Relaxed structures: Im-3m Nb(111) on P-3m1 Pr2O2Se(0001)

3 cells of Nb(111) on 4 of Pr2O2Se(0001), with [11-2] along [11-20]; the film is strained by −0.1% and −0.1% in the plane and +0.5% along its normal. The learned potential PET-MAD placed the film on the substrate, for up to three pairs of terminations. DFT then relaxed up to 6 Å on each side of the interface, with the rest of the substrate held and the rest of the film rigid, and the same atoms of each slab alone.

The interface (Nb39O24Pr24Se12), relaxed in r2SCAN+rVV10:
99
Lattice="8.0568 0 0 -4.0284 6.9774 0 0 0 46.08" pbc="T T F"
O -0.002 2.324 6.806
O 4.027 2.324 6.806
O -2.016 5.813 6.806
O 2.012 5.813 6.806
Pr 2.011 1.163 7.368
Pr 6.04 1.163 7.368
Pr -0.003 4.651 7.368
Pr 4.026 4.651 7.368
Se -0.001 0.003 9.462
Se 4.027 0.003 9.462
Se -2.015 3.492 9.462
Se 2.013 3.492 9.462
Pr 0 2.326 11.553
Pr 4.028 2.326 11.553
Pr -2.014 5.814 11.553
Pr 2.014 5.814 11.553
O 2.014 1.163 12.167
O 6.043 1.163 12.167
O 0 4.652 12.167
O 4.028 4.652 12.167
O 0 2.326 13.944
O 4.028 2.326 13.944
O -2.014 5.814 13.944
O 2.014 5.814 13.944
Pr 2.014 1.163 14.559
Pr 6.043 1.163 14.559
Pr 0 4.652 14.559
Pr 4.028 4.652 14.559
Se 0 0 16.597
Se 4.028 0 16.597
Se -2.014 3.489 16.597
Se 2.014 3.489 16.597
Pr 0 2.326 18.635
Pr 4.028 2.326 18.635
Pr -2.014 5.814 18.635
Pr 2.014 5.814 18.635
O 2.014 1.163 19.249
O 6.043 1.163 19.249
O 0 4.652 19.249
O 4.028 4.652 19.249
O 0 2.326 21.026
O 4.028 2.326 21.026
O -2.014 5.814 21.026
O 2.014 5.814 21.026
Pr 2.019 1.169 21.645
Pr 6.044 1.155 21.646
Pr -0.01 4.654 21.646
Pr 4.027 4.652 21.636
Se 4.026 0 23.726
Se 2.017 3.544 23.67
Se 5.99 3.463 23.673
Se -3.98 6.945 23.669
Pr 0.002 2.321 25.631
Pr 3.771 2.313 25.768
Pr -1.87 5.59 25.774
Pr 2.135 6.039 25.76
O 5.955 1.438 26.235
O 0.29 4.581 26.235
O 1.81 0.933 26.254
O 4.03 4.663 26.462
Nb 1.537 0.47 28.23
Nb 5.671 1.908 28.206
Nb 0.85 4.579 28.206
Nb 4.017 4.646 28.542
Nb 0.025 6.96 29.112
Nb -0.022 2.354 29.232
Nb 2.78 2.413 29.854
Nb -1.474 4.682 29.86
Nb 2.73 6.854 29.858
Nb 1.348 0.01 30.924
Nb 5.39 2.313 30.95
Nb 1.336 4.66 30.949
Nb 4.044 4.658 31.835
Nb 4.037 0.006 31.867
Nb 0.018 2.331 31.904
Nb 2.728 2.369 32.808
Nb -1.352 4.662 32.828
Nb 2.698 6.959 32.831
Nb 1.363 0.026 33.771
Nb 5.392 2.352 33.771
Nb 1.363 4.677 33.771
Nb 4.047 0.026 34.716
Nb 0.018 2.351 34.716
Nb 4.047 4.677 34.716
Nb 6.73 0.025 35.68
Nb 2.702 2.351 35.68
Nb -1.327 4.677 35.68
Nb 1.36 0.027 36.598
Nb 5.389 2.353 36.598
Nb 1.36 4.679 36.598
Nb 4.047 0.027 37.662
Nb 0.019 2.353 37.662
Nb 4.047 4.679 37.662
Nb 6.731 0.026 38.475
Nb 2.703 2.352 38.475
Nb -1.326 4.678 38.475
Nb 1.357 0.03 39.174
Nb 5.385 2.356 39.174
Nb 1.357 4.681 39.174

The strained slab of Im-3m Nb(111) alone (Nb39), relaxed in r2SCAN+rVV10:
39
Lattice="8.0568 0 0 -4.0284 6.9774 0 0 0 24" pbc="T T F"
Nb 5.357 2.299 6.653
Nb 1.327 4.622 6.653
Nb -2.699 6.948 6.653
Nb -0.017 2.29 7.311
Nb 4.011 4.616 7.311
Nb -0.017 6.942 7.31
Nb 2.662 2.28 8.128
Nb -1.366 4.606 8.128
Nb 2.662 6.931 8.128
Nb 5.347 2.28 9.211
Nb 1.319 4.606 9.21
Nb -2.709 6.931 9.211
Nb -0.018 2.29 10.099
Nb 4.011 4.616 10.099
Nb -0.018 6.942 10.099
Nb 2.671 2.296 11.057
Nb -1.357 4.622 11.057
Nb 2.671 6.947 11.057
Nb 5.372 2.322 11.996
Nb 1.344 4.648 11.996
Nb -2.685 6.973 11.996
Nb -0.001 2.322 12.942
Nb 4.027 4.647 12.942
Nb -0.001 6.973 12.942
Nb 2.682 2.321 13.905
Nb -1.346 4.647 13.905
Nb 2.682 6.973 13.905
Nb 5.369 2.323 14.823
Nb 1.341 4.649 14.823
Nb -2.688 6.975 14.823
Nb -0.001 2.323 15.887
Nb 4.028 4.649 15.887
Nb -0.001 6.975 15.887
Nb 2.683 2.322 16.7
Nb -1.346 4.648 16.7
Nb 2.683 6.974 16.7
Nb 1.337 0 17.399
Nb 5.365 2.326 17.399
Nb 1.337 4.652 17.399
